Relaxed point defects in SiO2 (C2/c)

Each is one defect in a periodic cell, named by the atoms that it adds and removes. Nearby atoms may have rearranged, and its site needn't be the most stable one. Unless it was free, the lattice is the bulk crystal's, which may come from another functional.

One interstitial Zn atom (O64Si32Zn, charge +2), loosely relaxed in r2SCAN:
97
Lattice="7.0933 6.1981 -6.2056 7.0933 -6.1981 -6.2056 -7.2033 6.1981 -6.2057" pbc="T T T"
Si 4.118 7.953 -15.953
O 4.951 4.669 -15.855
O 7.285 5.75 -15.392
O 3.403 9.267 -15.354
Si 6.352 4.436 -15.098
O 2.707 4.31 -14.542
O 11.516 1.729 -14.027
O 4.284 1.561 -13.884
O 6.145 4.275 -13.501
O 6.748 1.477 -12.864
Si 2.476 4.398 -12.945
O 3.258 7.733 -12.87
Si 1.678 7.314 -12.752
Si 5.219 1.023 -12.7
Si 12.217 1.239 -12.649
O 1.584 5.713 -12.611
O 9.111 0.48 -12.354
O 1.673 3.118 -12.431
O 8.786 3.106 -12.326
O 5.587 6.538 -12.314
O 1.763 0.521 -12.236
O 3.894 4.517 -12.17
Si 5.458 4.911 -12.197
Si 4.655 7.798 -12.078
O 0.076 10.842 -12.069
Si 8.106 1.702 -11.996
Si 0.865 1.851 -11.916
O 1.075 8.049 -11.454
O 4.604 1.471 -11.293
O 11.561 1.924 -11.341
O -0.89 4.564 -11.011
O 6.198 4.433 -10.846
O 2.423 -1.514 -10.718
O 4.322 8.131 -10.515
O 7.747 1.704 -10.433
O 0.635 1.907 -10.316
O 1.525 4.697 -9.852
Si 0.737 7.98 -9.871
Si -0.033 5.076 -9.752
O 4.755 -1.531 -9.748
Si 4.287 1.757 -9.734
Si 10.583 -1.164 -9.611
O -0.181 6.677 -9.55
O 10.4 0.446 -9.477
O 3.629 3.184 -9.52
Si 6.854 5.002 -9.48
O 8.398 4.524 -9.363
O 3.827 5.827 -9.383
O -0.019 9.319 -9.442
Si 3.224 -0.988 -9.348
O 3.218 0.603 -9.273
O 7.169 -0.531 -9.223
Si 3.684 7.424 -9.163
Si 7.167 1.091 -9.077
O -3.569 5.697 -9.059
O 2.135 7.857 -9.064
Si -0.006 1.165 -9.035
O -1.579 1.526 -8.954
Si 2.91 4.527 -9.04
Si -3.672 7.319 -8.978
Si 6.187 -1.758 -8.877
O 5.633 1.572 -8.87
O -0.64 4.291 -8.465
O 6.079 4.385 -8.212
O 2.698 -1.733 -8.069
O 8.066 1.609 -7.842
O 0.719 1.668 -7.676
O 2.672 4.472 -7.444
O 5.75 -1.724 -7.344
O -4.599 4.384 -7.016
Si -0.805 4.315 -6.897
Si 5.847 4.486 -6.624
O 6.682 -4.532 -6.508
Si 2.396 -1.712 -6.471
O 3.073 1.608 -6.495
O -1.87 5.538 -6.476
Si 1.528 1.166 -6.364
O -1.706 3.025 -6.35
O 4.99 5.823 -6.296
O 1.429 -0.447 -6.176
O 5.159 3.158 -6.091
Si 2.04 5.061 -6.087
O 5.427 0.539 -6.016
O 0.501 4.515 -6.026
Si 5.316 -1.072 -5.94
Si -5.525 5.146 -5.876
O 3.779 -1.505 -5.663
Si 4.452 1.79 -5.669
Zn -3.022 4.213 -5.475
O 0.882 1.857 -5.064
O 2.777 4.523 -4.765
O 4.166 1.797 -4.08
Si 0.599 1.737 -3.482
O -0.317 0.423 -3.213
O -0.227 3.058 -3.07
O 1.976 1.562 -2.648
Si 2.755 -1.803 -2.494

One interstitial Zn atom (O64Si32Zn), loosely relaxed in r2SCAN:
97
Lattice="7.0933 6.1981 -6.2056 7.0933 -6.1981 -6.2056 -7.2033 6.1981 -6.2057" pbc="T T T"
Si 4.165 7.933 -15.975
O 4.883 4.596 -15.931
O 3.442 9.275 -15.49
O 7.219 5.704 -15.423
Si 6.261 4.428 -15.091
O 2.711 4.368 -14.476
O 4.366 1.651 -13.964
O 11.529 1.665 -13.968
O 5.955 4.418 -13.51
Si 2.415 4.425 -12.886
O 6.682 1.767 -12.818
O 3.108 7.72 -12.766
Si 12.314 1.133 -12.66
Si 5.177 1.106 -12.622
O 1.431 5.688 -12.596
Si 1.551 7.303 -12.644
O 1.666 3.083 -12.445
O 8.866 3.084 -12.359
O 8.915 0.45 -12.287
O 5.475 6.668 -12.265
O 1.89 0.446 -12.238
Si 5.345 5.051 -12.169
O 3.777 4.674 -12.056
Si 0.956 1.74 -11.954
Si 4.501 7.927 -11.978
O 0.224 10.791 -12.015
Si 8.039 1.78 -11.936
O 4.324 1.96 -11.467
O 11.679 1.828 -11.353
O 0.935 7.939 -11.302
Zn 6.008 -0.301 -10.866
O 6.147 4.526 -10.863
O -0.996 4.564 -10.845
O 0.644 1.829 -10.369
O 4.235 8.027 -10.387
O 7.883 1.81 -10.311
Si 4.25 1.787 -9.849
O 1.475 4.704 -9.824
O 8.513 4.603 -9.684
Si 0.664 7.923 -9.709
Si 10.533 -1.168 -9.6
Si -0.088 5.031 -9.615
Si 6.963 5.048 -9.567
O 4.937 -1.704 -9.55
Si 3.376 -1.158 -9.517
O 10.421 0.447 -9.491
O 3.377 0.456 -9.457
O -0.255 6.624 -9.353
O 3.469 3.084 -9.309
O -0.077 9.279 -9.306
O 7.121 -3.109 -9.24
O -3.458 5.698 -9.213
O 3.767 5.732 -9.167
Si 0.01 1.12 -9.067
Si 3.626 7.345 -9.06
O 7.187 -0.485 -8.963
Si 7.137 1.19 -9.013
Si -3.512 7.316 -9.045
O -1.554 1.513 -8.947
O 5.615 1.742 -8.943
Si 2.79 4.46 -8.913
O 2.071 7.77 -8.926
Si 6.322 -1.859 -8.68
O -0.581 4.129 -8.377
O 2.722 -1.774 -8.193
O 6.351 4.41 -8.225
O 0.811 1.618 -7.757
O 7.944 1.681 -7.707
O -4.706 4.376 -7.273
O 2.407 4.409 -7.338
O 5.978 -1.959 -7.138
Si -1.094 4.323 -6.882
O -2.026 5.648 -6.854
O 6.782 -4.675 -6.57
Si 2.433 -1.74 -6.599
O 3.162 1.549 -6.557
Si 6.045 4.437 -6.643
Si 1.604 1.136 -6.44
O 1.467 -0.475 -6.286
O -1.889 3.072 -6.296
O 5.091 5.716 -6.323
O 5.286 3.094 -6.222
O 5.506 0.46 -6.128
Si 1.794 5.036 -5.998
Si 5.36 -1.138 -5.899
O 0.221 4.545 -5.902
Si -5.316 5.032 -5.938
O 3.804 -1.519 -5.774
Si 4.561 1.743 -5.77
O 0.984 1.85 -5.135
O 2.59 4.529 -4.686
O -4.469 4.522 -4.645
O 4.312 1.78 -4.178
Si 0.74 1.738 -3.542
O -0.225 0.468 -3.255
Si 2.802 -1.769 -2.656
O 2.125 1.543 -2.75

One interstitial Zn atom (O64Si32Zn, charge +1, atomic moments summing to 0.7 μB), loosely relaxed in r2SCAN:
97
Lattice="7.0933 6.1981 -6.2056 7.0933 -6.1981 -6.2056 -7.2033 6.1981 -6.2057" pbc="T T T"
O 4.955 4.717 -15.99
Si 4.187 7.957 -15.91
O 7.276 5.754 -15.392
Si 6.302 4.487 -15.128
O 2.817 4.247 -14.572
O 4.307 1.684 -13.964
O 11.468 1.709 -13.893
O 5.948 4.411 -13.547
Si 2.421 4.352 -13.05
O 6.678 1.579 -12.82
O 1.532 5.722 -12.769
O 3.126 7.892 -12.772
Si 5.12 1.17 -12.671
Si 1.584 7.402 -12.74
Si 12.286 1.126 -12.627
O 1.633 3.109 -12.468
O 9.02 0.476 -12.374
O 8.803 3.112 -12.44
O 5.391 6.67 -12.278
O 1.894 0.49 -12.245
Si 5.366 5.056 -12.207
O 3.766 4.592 -12.108
Si 0.923 1.752 -11.961
Si 8.072 1.758 -12.02
O 0.216 10.849 -12.048
Si 4.508 7.989 -11.919
O 0.865 8.005 -11.419
O 11.671 1.77 -11.291
O 4.518 1.873 -11.349
O 6.123 4.535 -10.885
Zn 2.587 5.816 -10.863
O -0.96 4.536 -10.836
O 7.793 1.762 -10.432
O 0.646 1.874 -10.375
O 4.302 8.006 -10.304
Si 4.242 1.753 -9.762
Si 0.657 7.99 -9.804
O 4.947 -1.545 -9.673
O 8.521 4.612 -9.712
Si 3.387 -1.125 -9.564
Si 10.602 -1.114 -9.617
O 1.402 4.594 -9.622
Si 6.968 5.047 -9.59
O 3.27 0.492 -9.477
Si -0.198 5.056 -9.517
O 10.441 0.477 -9.356
O -0.224 6.67 -9.444
O -0.103 9.318 -9.367
O 7.051 -3.109 -9.285
O -3.637 3.113 -9.28
O 3.534 3.111 -9.256
O -3.443 5.737 -9.191
O 7.295 -0.492 -9.134
Si 7.176 1.124 -9.095
Si 0.045 1.169 -9.053
Si -3.574 7.352 -9.065
O 5.623 1.544 -8.959
Si 3.581 7.402 -8.983
O 2.04 7.895 -8.951
O -1.514 1.577 -8.903
O 3.632 5.722 -8.948
Si 6.317 -1.758 -8.841
Si 2.742 4.352 -8.674
O 6.341 4.383 -8.265
O 2.78 -1.772 -8.225
O -0.774 4.409 -8.175
O 0.857 1.68 -7.759
O 7.995 1.708 -7.83
O 6.025 -1.818 -7.25
O -4.71 4.422 -7.289
O 2.338 4.242 -7.155
Si 6.048 4.441 -6.674
O 6.747 -4.655 -6.56
Si 2.469 -1.738 -6.642
O 3.207 1.543 -6.578
Si -1.137 4.487 -6.595
Si 1.644 1.153 -6.451
O 5.072 5.708 -6.378
O 1.511 -0.462 -6.32
O -2.112 5.755 -6.337
O -1.827 3.12 -6.153
O 5.313 3.091 -6.233
O 5.524 0.463 -6.028
Si -5.317 5.071 -5.95
Si 5.399 -1.15 -5.926
Si 1.764 5.083 -5.903
O 3.846 -1.582 -5.801
Si 4.579 1.754 -5.749
O 0.207 4.72 -5.728
O 1.01 1.853 -5.145
O -4.512 4.531 -4.654
O 2.639 4.599 -4.658
O 4.263 1.85 -4.167
Si 0.695 1.755 -3.562
O -0.248 0.462 -3.285
Si 2.805 -1.739 -2.666
O 2.067 1.545 -2.734
